Relaxed structures from a DFT study of Cr on Mo's site beside a vacancy of Te in free-standing monolayer 2H-MoTe2

They can include metastable forms and reference structures, such as a clean host or a free molecule. Learned potentials proposed many of the starting structures, and made any amorphous part.

A slab (CrMo35Te71, charge -1, net moment 3 μB), relaxed in rev-vdW-DF2:
107
Lattice="21.2289 0 0 -10.6145 18.3848 0 0 0 20" pbc="T T F"
Te 3.627 2.03 8.074
Te 14.129 2.025 8.147
Te 17.668 2.003 8.085
Te -1.757 5.096 8.088
Te 1.785 5.1 8.085
Te 3.539 8.193 8.145
Te 7.023 14.258 8.135
Te 8.776 17.329 8.079
Te 7.128 2.037 8.166
Te 10.631 2.034 8.228
Te 8.857 5.113 8.173
Te 12.395 5.109 8.174
Te -3.537 8.186 8.152
Te 7.08 8.175 8.175
Te 10.621 8.181 8.231
Te 14.158 8.173 8.174
Te -5.31 11.239 8.231
Te -1.768 11.226 8.167
Te 1.754 11.225 8.165
Te 5.292 11.224 8.233
Te 8.844 11.245 8.175
Te 12.382 11.257 8.181
Te -7.073 14.316 8.151
Te -3.538 14.296 8.181
Te -0.005 14.283 8.219
Te 3.513 14.279 8.164
Te -1.753 17.35 8.166
Te 1.762 17.341 8.163
Te -5.29 17.372 8.235
Te -8.87 17.458 8.212
Te 5.281 5.11 8.296
Te 15.967 5.077 8.301
Te 0.005 8.108 8.297
Te 10.592 14.36 8.285
Te 5.303 17.352 8.279
Mo 7.153 0.014 9.999
Mo 14.069 0.03 9.998
Mo 3.58 0.136 9.999
Mo 17.781 0.062 9.997
Te 0.037 1.896 10.006
Mo 5.349 2.95 10.001
Mo 15.911 2.893 9.999
Mo 8.841 3.088 10
Mo 12.435 3.08 10
Mo 2.222 3.281 10.001
Mo 19.065 3.258 9.999
Mo 0.009 5.915 10.001
Mo 10.625 6.093 10.002
Mo -3.392 6.203 10.001
Mo 3.408 6.227 10.002
Mo 7.138 6.165 10.002
Mo 14.113 6.157 10.002
Mo 5.295 9.14 10.003
Mo 15.931 9.147 10.002
Mo -1.838 9.217 10.001
Mo 1.844 9.221 10.002
Mo 8.813 9.223 10.002
Mo 12.426 9.223 10.002
Mo -0.005 12.206 10
Mo 10.604 12.226 10.001
Mo -7.104 12.302 10.001
Mo -3.496 12.267 10
Mo 3.478 12.267 10.001
Mo 7.093 12.273 10.001
Mo 5.287 15.214 9.999
Mo -5.316 15.277 9.999
Mo -1.789 15.332 9.998
Mo 1.792 15.324 9.999
Mo -8.738 15.381 9.999
Mo 8.65 15.352 9.999
Cr 10.428 17.727 9.998
Mo 0.01 18.326 9.998
Te 5.281 5.108 11.708
Te 15.967 5.076 11.701
Te 0.004 8.107 11.706
Te 10.592 14.361 11.715
Te 5.304 17.354 11.717
Te 7.129 2.035 11.834
Te 10.631 2.033 11.77
Te 8.857 5.111 11.83
Te 12.395 5.107 11.828
Te 7.08 8.175 11.83
Te 10.621 8.18 11.773
Te 14.159 8.173 11.83
Te -5.309 11.24 11.771
Te -1.768 11.228 11.834
Te 1.754 11.226 11.837
Te 5.292 11.225 11.77
Te 8.844 11.246 11.828
Te 12.383 11.258 11.822
Te -7.073 14.318 11.848
Te -3.538 14.297 11.817
Te -0.005 14.284 11.779
Te 3.513 14.281 11.834
Te -1.753 17.35 11.83
Te 1.762 17.342 11.834
Te -5.29 17.372 11.763
Te -8.869 17.459 11.784
Te 3.628 2.028 11.926
Te 14.13 2.023 11.851
Te 17.668 2.002 11.911
Te -1.757 5.093 11.912
Te 1.784 5.099 11.917
Te -3.537 8.185 11.851
Te 3.538 8.193 11.86
Te 7.023 14.26 11.864
Te 8.776 17.331 11.917

A slab (CrMo80Te161, charge -1, net moment 3 μB), relaxed in r2SCAN+rVV10:
242
Lattice="31.8562 0 0 -15.9281 27.5883 0 0 0 20" pbc="T T F"
Te 3.629 2.019 8.117
Te 28.284 2.005 8.111
Te -1.753 5.111 8.111
Te 1.792 5.142 8.099
Te 14.071 26.529 8.124
Te 7.13 2.034 8.189
Te 10.64 2.04 8.204
Te 14.168 2.04 8.191
Te 17.698 2.04 8.192
Te 21.23 2.036 8.212
Te 24.741 2.023 8.173
Te 8.854 5.113 8.191
Te 12.395 5.112 8.195
Te 15.933 5.11 8.2
Te 19.472 5.108 8.193
Te 23.015 5.103 8.191
Te -3.534 8.189 8.175
Te 3.549 8.222 8.167
Te 7.082 8.183 8.193
Te 10.62 8.179 8.207
Te 14.163 8.18 8.195
Te 17.703 8.178 8.196
Te 21.247 8.172 8.209
Te 24.787 8.165 8.192
Te -5.304 11.235 8.219
Te -1.764 11.241 8.19
Te 8.851 11.247 8.196
Te 12.391 11.246 8.198
Te 15.932 11.246 8.202
Te 19.472 11.244 8.198
Te 23.011 11.238 8.199
Te 1.766 11.252 8.189
Te 5.309 11.252 8.215
Te -7.079 14.305 8.2
Te -3.54 14.303 8.199
Te -0.003 14.303 8.21
Te 3.536 14.309 8.196
Te 7.076 14.309 8.197
Te 10.618 14.31 8.206
Te 14.16 14.314 8.201
Te 17.699 14.314 8.202
Te 21.238 14.309 8.208
Te -8.849 17.373 8.203
Te -5.309 17.366 8.205
Te -1.772 17.366 8.197
Te 1.764 17.367 8.197
Te 5.3 17.366 8.204
Te 8.839 17.365 8.198
Te 12.385 17.375 8.202
Te 15.927 17.386 8.213
Te 19.465 17.381 8.203
Te -10.619 20.442 8.213
Te -7.075 20.431 8.199
Te -3.539 20.428 8.198
Te -0.004 20.427 8.2
Te 3.528 20.426 8.196
Te 7.06 20.423 8.197
Te 10.596 20.422 8.213
Te 14.149 20.446 8.203
Te 17.694 20.459 8.208
Te -12.374 23.506 8.179
Te -8.837 23.498 8.207
Te -5.299 23.492 8.202
Te -1.767 23.491 8.194
Te 1.762 23.491 8.194
Te 5.291 23.488 8.205
Te 8.814 23.482 8.193
Te 12.329 23.46 8.171
Te 7.05 26.547 8.187
Te -14.145 26.627 8.22
Te -10.581 26.562 8.219
Te -7.049 26.555 8.19
Te -3.525 26.558 8.194
Te 0.001 26.559 8.197
Te 3.527 26.556 8.192
Te 5.28 5.117 8.28
Te 26.592 5.077 8.291
Te 0.009 8.131 8.288
Te 15.908 23.555 8.273
Te 10.591 26.556 8.263
Mo 14.165 -0.002 9.989
Mo 24.696 0.016 9.997
Mo 28.336 0.05 10.002
Mo 3.626 0.078 10.001
Te 0.049 1.923 10.006
Mo 26.525 2.92 9.999
Mo 5.354 2.983 9.997
Mo 8.874 3.075 9.993
Mo 12.413 3.068 9.989
Mo 15.933 3.059 9.988
Mo 19.455 3.068 9.99
Mo 23.014 3.066 9.994
Mo 2.212 3.326 10.001
Mo 29.696 3.264 10.002
Mo 0.011 5.965 10
Mo 10.624 6.125 9.991
Mo 14.162 6.137 9.989
Mo 17.707 6.134 9.989
Mo 21.244 6.114 9.992
Mo 24.754 6.141 9.996
Mo -3.414 6.193 9.999
Mo 3.439 6.242 9.998
Mo 7.115 6.159 9.994
Mo -1.82 9.222 9.998
Mo 1.832 9.235 9.998
Mo 5.31 9.195 9.996
Mo 8.843 9.211 9.993
Mo 12.398 9.204 9.991
Mo 15.933 9.197 9.991
Mo 19.468 9.201 9.992
Mo 23.028 9.197 9.995
Mo 26.555 9.169 9.997
Mo -3.518 12.267 9.997
Mo -0.001 12.251 9.997
Mo 3.521 12.278 9.996
Mo 7.091 12.275 9.995
Mo 10.62 12.262 9.994
Mo 14.159 12.269 9.994
Mo 17.704 12.268 9.994
Mo 21.241 12.258 9.995
Mo 24.77 12.266 9.996
Mo -8.842 15.329 9.997
Mo -5.308 15.319 9.996
Mo -1.778 15.33 9.996
Mo 1.774 15.331 9.996
Mo 5.304 15.322 9.995
Mo 8.839 15.329 9.996
Mo 12.391 15.333 9.996
Mo 15.928 15.331 9.997
Mo 19.465 15.336 9.997
Mo -10.618 18.39 9.999
Mo -7.077 18.392 9.997
Mo -3.535 18.388 9.995
Mo -0.004 18.384 9.994
Mo 3.526 18.389 9.995
Mo 7.07 18.386 9.996
Mo 10.604 18.374 9.998
Mo 14.145 18.404 10
Mo 17.704 18.409 10
Mo -5.303 21.447 9.995
Mo 5.293 21.439 9.995
Mo 8.812 21.449 9.998
Mo -12.386 21.479 10.001
Mo -8.832 21.453 9.998
Mo -1.771 21.452 9.993
Mo 1.765 21.451 9.993
Mo 12.367 21.45 10.001
Mo 15.913 21.452 10.002
Mo -14.066 24.545 10.003
Mo -10.616 24.499 10
Mo -7.059 24.522 9.995
Mo -3.525 24.516 9.992
Mo -0.002 24.512 9.99
Mo 3.519 24.517 9.992
Mo 7.061 24.515 9.996
Mo 10.585 24.45 10
Mo 13.996 24.525 10.003
Cr 15.791 26.946 10.005
Mo -8.784 27.585 9.996
Mo -5.287 27.573 9.992
Mo 1.77 27.585 9.989
Mo 5.292 27.562 9.993
Te 5.284 5.118 11.714
Te 26.589 5.078 11.705
Te 0.009 8.133 11.71
Te 15.908 23.554 11.733
Te 10.586 26.556 11.737
Te 7.135 2.036 11.802
Te 10.643 2.041 11.778
Te 14.169 2.041 11.787
Te 17.696 2.04 11.786
Te 21.227 2.036 11.772
Te 24.736 2.024 11.82
Te 8.857 5.113 11.794
Te 12.397 5.111 11.784
Te 15.933 5.109 11.778
Te 19.469 5.108 11.787
Te 23.011 5.103 11.797
Te -3.536 8.191 11.822
Te 3.551 8.223 11.828
Te 7.084 8.183 11.796
Te 10.621 8.178 11.777
Te 14.163 8.177 11.786
Te 17.702 8.176 11.786
Te 21.245 8.17 11.776
Te 24.784 8.165 11.8
Te -5.305 11.235 11.775
Te -1.764 11.243 11.805
Te 8.852 11.246 11.792
Te 12.392 11.244 11.788
Te 15.931 11.243 11.783
Te 19.471 11.241 11.789
Te 23.01 11.237 11.792
Te 1.767 11.253 11.805
Te 5.311 11.252 11.776
Te -7.078 14.304 11.793
Te -3.539 14.304 11.794
Te -0.002 14.305 11.782
Te 3.536 14.31 11.795
Te 7.076 14.308 11.794
Te 10.618 14.308 11.785
Te 14.16 14.31 11.791
Te 17.699 14.311 11.79
Te 21.238 14.307 11.785
Te -8.847 17.372 11.792
Te -5.308 17.367 11.787
Te -1.772 17.367 11.793
Te 1.763 17.368 11.793
Te 5.299 17.366 11.787
Te 8.837 17.364 11.795
Te 12.384 17.372 11.794
Te 15.926 17.383 11.785
Te 19.466 17.379 11.794
Te -10.616 20.441 11.786
Te -7.072 20.432 11.795
Te -3.537 20.43 11.79
Te -0.004 20.429 11.786
Te 3.526 20.427 11.792
Te 7.057 20.423 11.796
Te 10.593 20.421 11.785
Te 14.148 20.444 11.8
Te 17.695 20.457 11.795
Te -12.371 23.505 11.824
Te -8.833 23.499 11.789
Te -5.296 23.493 11.786
Te -1.766 23.493 11.789
Te 1.76 23.492 11.789
Te 5.288 23.489 11.783
Te 8.81 23.482 11.803
Te 12.325 23.459 11.833
Te 7.046 26.548 11.803
Te -14.142 26.627 11.787
Te -10.577 26.563 11.779
Te -7.045 26.557 11.799
Te -3.523 26.559 11.788
Te 0.001 26.56 11.782
Te 3.524 26.557 11.79
Te 3.634 2.021 11.883
Te 28.28 2.007 11.891
Te -1.754 5.114 11.891
Te 1.793 5.144 11.901
Te 14.068 26.528 11.884

A slab (CrMo35Te71, charge -2, net moment 4 μB), relaxed in rev-vdW-DF2:
107
Lattice="21.2289 0 0 -10.6145 18.3848 0 0 0 20" pbc="T T F"
Te 3.611 2.011 8.096
Te 17.617 2.011 8.095
Te -1.772 5.086 8.089
Te 1.772 5.087 8.088
Te -3.533 8.187 8.148
Te 3.533 8.188 8.149
Te -7.03 14.282 8.139
Te 7.03 14.282 8.139
Te 7.115 2.032 8.17
Te 10.614 2.035 8.219
Te 14.114 2.032 8.17
Te 8.844 5.114 8.179
Te 12.385 5.114 8.179
Te 7.074 8.179 8.177
Te 10.615 8.189 8.224
Te 14.155 8.179 8.177
Te -5.293 11.228 8.222
Te -1.757 11.221 8.167
Te 1.757 11.22 8.167
Te 5.293 11.228 8.222
Te 8.844 11.263 8.182
Te 12.385 11.263 8.182
Te -3.516 14.282 8.18
Te 0 14.277 8.21
Te 3.516 14.282 8.179
Te -5.261 17.348 8.226
Te -1.751 17.344 8.171
Te 1.75 17.344 8.17
Te 5.261 17.348 8.226
Te -8.772 17.391 8.165
Te 8.773 17.391 8.165
Te 5.269 5.104 8.284
Te 15.96 5.104 8.285
Te 0 8.096 8.292
Te 10.614 14.382 8.279
Mo 7.152 0.003 10
Mo 14.076 0.002 9.999
Mo 3.617 0.083 9.999
Mo 17.612 0.085 9.998
Te 0 1.828 9.996
Mo 5.339 2.956 10
Mo 15.89 2.956 10
Mo 8.833 3.082 10
Mo 12.396 3.082 10
Mo 2.167 3.261 9.999
Mo 19.061 3.259 9.999
Mo 0 5.911 10
Mo 10.615 6.108 10
Mo -3.405 6.215 10
Mo 3.405 6.215 10
Mo 7.115 6.163 10
Mo 14.114 6.163 10
Mo -1.833 9.214 10
Mo 1.832 9.214 10
Mo 5.291 9.151 9.999
Mo 8.813 9.227 9.999
Mo 12.416 9.227 9.999
Mo 15.939 9.151 9.999
Mo 0 12.211 10
Mo -7.077 12.281 9.998
Mo -3.486 12.255 9.999
Mo 3.486 12.255 9.999
Mo 7.077 12.282 9.998
Mo 10.615 12.252 9.998
Mo -8.672 15.338 9.997
Mo -5.287 15.258 9.999
Mo -1.774 15.319 10
Mo 1.774 15.32 10
Mo 5.287 15.258 9.998
Mo 8.672 15.339 9.997
Cr 10.614 17.619 9.995
Mo 0 18.338 10
Te 5.269 5.104 11.715
Te 15.96 5.104 11.715
Te 0 8.097 11.708
Te 10.614 14.383 11.715
Te 7.114 2.032 11.83
Te 10.614 2.035 11.781
Te 14.114 2.032 11.83
Te 8.844 5.114 11.821
Te 12.385 5.114 11.821
Te 7.075 8.179 11.822
Te 10.615 8.189 11.775
Te 14.154 8.179 11.822
Te -5.294 11.228 11.776
Te -1.757 11.221 11.832
Te 1.757 11.221 11.832
Te 5.294 11.228 11.776
Te 8.845 11.264 11.814
Te 12.384 11.264 11.814
Te -3.517 14.282 11.819
Te 0 14.277 11.789
Te 3.517 14.282 11.819
Te -5.263 17.347 11.772
Te -1.751 17.343 11.829
Te 1.751 17.343 11.829
Te 5.262 17.348 11.771
Te -8.775 17.391 11.829
Te 8.776 17.392 11.828
Te 3.61 2.01 11.902
Te 17.618 2.01 11.903
Te -1.772 5.086 11.911
Te 1.773 5.087 11.912
Te -3.533 8.188 11.851
Te 3.533 8.188 11.851
Te -7.031 14.283 11.857
Te 7.031 14.283 11.857

A slab (CrMo80Te161, charge -2, net moment 4 μB), relaxed in r2SCAN+rVV10:
242
Lattice="31.8562 0 0 -15.9281 27.5883 0 0 0 20" pbc="T T F"
Te 3.591 1.997 8.147
Te 28.265 1.997 8.147
Te -1.77 5.156 8.101
Te 1.77 5.156 8.101
Te 7.111 2.027 8.195
Te 10.631 2.036 8.212
Te 14.163 2.039 8.204
Te 17.694 2.039 8.204
Te 21.225 2.036 8.213
Te 24.745 2.027 8.196
Te 8.84 5.105 8.202
Te 12.386 5.107 8.207
Te 15.928 5.108 8.211
Te 19.47 5.107 8.207
Te 23.016 5.105 8.203
Te -3.541 8.224 8.172
Te 3.541 8.225 8.172
Te 7.072 8.176 8.201
Te 10.611 8.173 8.215
Te 14.157 8.175 8.207
Te 17.7 8.175 8.207
Te 21.245 8.173 8.216
Te 24.784 8.176 8.201
Te 8.845 11.242 8.204
Te 12.386 11.242 8.207
Te 15.928 11.242 8.21
Te 19.47 11.241 8.207
Te 23.011 11.242 8.204
Te -5.305 11.253 8.22
Te -1.765 11.263 8.192
Te 1.765 11.263 8.192
Te 5.305 11.253 8.22
Te -7.075 14.309 8.203
Te -3.536 14.314 8.201
Te 0 14.314 8.213
Te 3.536 14.314 8.201
Te 7.075 14.309 8.203
Te 10.615 14.307 8.211
Te 14.158 14.31 8.207
Te 17.698 14.31 8.207
Te 21.241 14.307 8.211
Te -8.838 17.366 8.204
Te -5.3 17.367 8.207
Te -1.766 17.372 8.202
Te 1.766 17.372 8.202
Te 5.3 17.367 8.207
Te 8.838 17.366 8.204
Te 12.385 17.374 8.206
Te 15.928 17.382 8.213
Te 19.471 17.374 8.206
Te -10.597 20.422 8.208
Te -7.059 20.423 8.201
Te -3.529 20.428 8.203
Te 0 20.43 8.205
Te 3.529 20.429 8.203
Te 7.059 20.423 8.201
Te 10.597 20.422 8.208
Te 14.152 20.45 8.209
Te 17.704 20.449 8.209
Te -12.336 23.468 8.173
Te -8.815 23.48 8.207
Te -5.287 23.487 8.205
Te -1.762 23.492 8.202
Te 1.762 23.492 8.202
Te 5.287 23.487 8.205
Te 8.814 23.48 8.207
Te 12.336 23.468 8.173
Te -10.555 26.535 8.207
Te -7.042 26.549 8.197
Te 7.042 26.549 8.198
Te 10.554 26.535 8.208
Te -14.075 26.551 8.182
Te -3.523 26.556 8.202
Te 0 26.559 8.206
Te 3.523 26.556 8.203
Te 14.075 26.552 8.183
Te 5.261 5.108 8.279
Te 26.595 5.108 8.279
Te 0 8.157 8.287
Te 15.928 23.548 8.262
Mo 3.652 0.002 9.999
Mo 28.204 0.003 10
Te 0 1.875 9.999
Mo 5.336 2.98 9.999
Mo 26.52 2.98 10
Mo 8.861 3.064 10
Mo 12.403 3.064 10
Mo 15.928 3.059 10
Mo 19.454 3.064 10
Mo 22.995 3.064 10
Mo 2.142 3.334 10
Mo 29.714 3.333 10
Mo 0 6 10
Mo 10.613 6.121 10
Mo 14.155 6.132 10
Mo 17.701 6.132 10
Mo 21.243 6.12 10
Mo 24.761 6.15 10.001
Mo -3.431 6.243 10.001
Mo 3.431 6.243 10
Mo 7.095 6.15 10
Mo -5.303 9.197 10.001
Mo -1.826 9.249 10.001
Mo 1.826 9.249 10.001
Mo 5.304 9.197 10.001
Mo 8.835 9.205 10
Mo 12.39 9.199 10
Mo 15.928 9.195 10
Mo 19.466 9.199 10
Mo 23.021 9.205 10.001
Mo -7.086 12.275 10.001
Mo -3.52 12.284 10.001
Mo 0 12.267 10.001
Mo 3.52 12.284 10.001
Mo 7.086 12.275 10.001
Mo 10.615 12.26 10
Mo 14.155 12.265 10
Mo 17.701 12.265 10
Mo 21.241 12.26 10
Mo -8.838 15.328 10
Mo -5.304 15.326 10
Mo -1.775 15.339 10
Mo 1.775 15.338 10.001
Mo 5.304 15.326 10.001
Mo 8.838 15.328 10
Mo 12.388 15.33 10
Mo 15.928 15.329 10
Mo 19.469 15.33 10
Mo -10.604 18.378 10
Mo -7.067 18.386 10
Mo -3.529 18.39 10
Mo 0 18.389 10
Mo 3.529 18.39 10
Mo 7.067 18.386 10
Mo 10.604 18.378 10
Mo 14.148 18.399 10
Mo 17.708 18.399 10
Mo -12.357 21.449 10
Mo -8.816 21.436 9.999
Mo -5.292 21.443 9.999
Mo 5.292 21.443 10
Mo 8.816 21.436 10
Mo 12.357 21.449 10
Mo -1.765 21.451 10
Mo 1.765 21.451 10
Mo 15.928 21.453 10
Mo -14.024 24.492 10
Mo -10.587 24.478 9.999
Mo -7.045 24.511 9.999
Mo -3.521 24.512 9.999
Mo 0 24.513 10
Mo 3.521 24.512 10
Mo 7.045 24.511 10
Mo 10.587 24.478 10
Mo 14.024 24.492 10
Cr 15.928 26.875 10
Mo -8.784 27.572 9.999
Mo -5.284 27.57 9.999
Mo -1.763 27.583 10
Mo 1.763 27.583 10
Mo 5.284 27.57 10
Mo 8.784 27.572 10
Te 5.261 5.107 11.721
Te 26.595 5.107 11.721
Te 0 8.156 11.714
Te 15.928 23.549 11.737
Te 7.111 2.027 11.804
Te 10.631 2.036 11.787
Te 14.162 2.039 11.795
Te 17.693 2.039 11.796
Te 21.225 2.036 11.787
Te 24.745 2.026 11.804
Te 8.84 5.105 11.797
Te 12.386 5.107 11.793
Te 15.928 5.108 11.789
Te 19.47 5.107 11.793
Te 23.016 5.105 11.798
Te -3.541 8.224 11.829
Te 3.541 8.224 11.829
Te 7.072 8.176 11.8
Te 10.611 8.173 11.785
Te 14.157 8.175 11.794
Te 17.699 8.175 11.794
Te 21.245 8.173 11.785
Te 24.784 8.176 11.8
Te 8.846 11.242 11.797
Te 12.386 11.241 11.794
Te 15.928 11.242 11.79
Te 19.47 11.241 11.794
Te 23.011 11.242 11.797
Te -5.305 11.253 11.782
Te -1.765 11.263 11.809
Te 1.765 11.263 11.809
Te 5.305 11.253 11.782
Te -7.075 14.309 11.798
Te -3.536 14.315 11.8
Te 0 14.315 11.788
Te 3.536 14.314 11.8
Te 7.075 14.309 11.798
Te 10.616 14.307 11.79
Te 14.158 14.31 11.793
Te 17.698 14.31 11.793
Te 21.241 14.307 11.79
Te -8.838 17.366 11.796
Te -5.3 17.368 11.793
Te -1.766 17.372 11.799
Te 1.766 17.372 11.799
Te 5.3 17.368 11.793
Te 8.838 17.366 11.796
Te 12.385 17.375 11.794
Te 15.928 17.383 11.787
Te 19.471 17.375 11.794
Te -10.597 20.422 11.791
Te -7.059 20.424 11.798
Te -3.529 20.429 11.797
Te 0 20.43 11.795
Te 3.529 20.429 11.797
Te 7.059 20.424 11.799
Te 10.597 20.422 11.792
Te 14.152 20.45 11.791
Te 17.704 20.45 11.791
Te -12.336 23.468 11.826
Te -8.815 23.481 11.792
Te -5.288 23.487 11.794
Te -1.762 23.492 11.797
Te 1.762 23.492 11.797
Te 5.287 23.487 11.795
Te 8.815 23.48 11.793
Te 12.336 23.468 11.827
Te -10.555 26.535 11.791
Te -7.042 26.549 11.801
Te 7.042 26.549 11.802
Te 10.555 26.535 11.792
Te -14.075 26.552 11.816
Te -3.523 26.556 11.796
Te 0 26.559 11.794
Te 3.523 26.556 11.797
Te 14.075 26.552 11.817
Te 3.591 1.997 11.852
Te 28.265 1.997 11.853
Te -1.77 5.155 11.899
Te 1.77 5.155 11.899
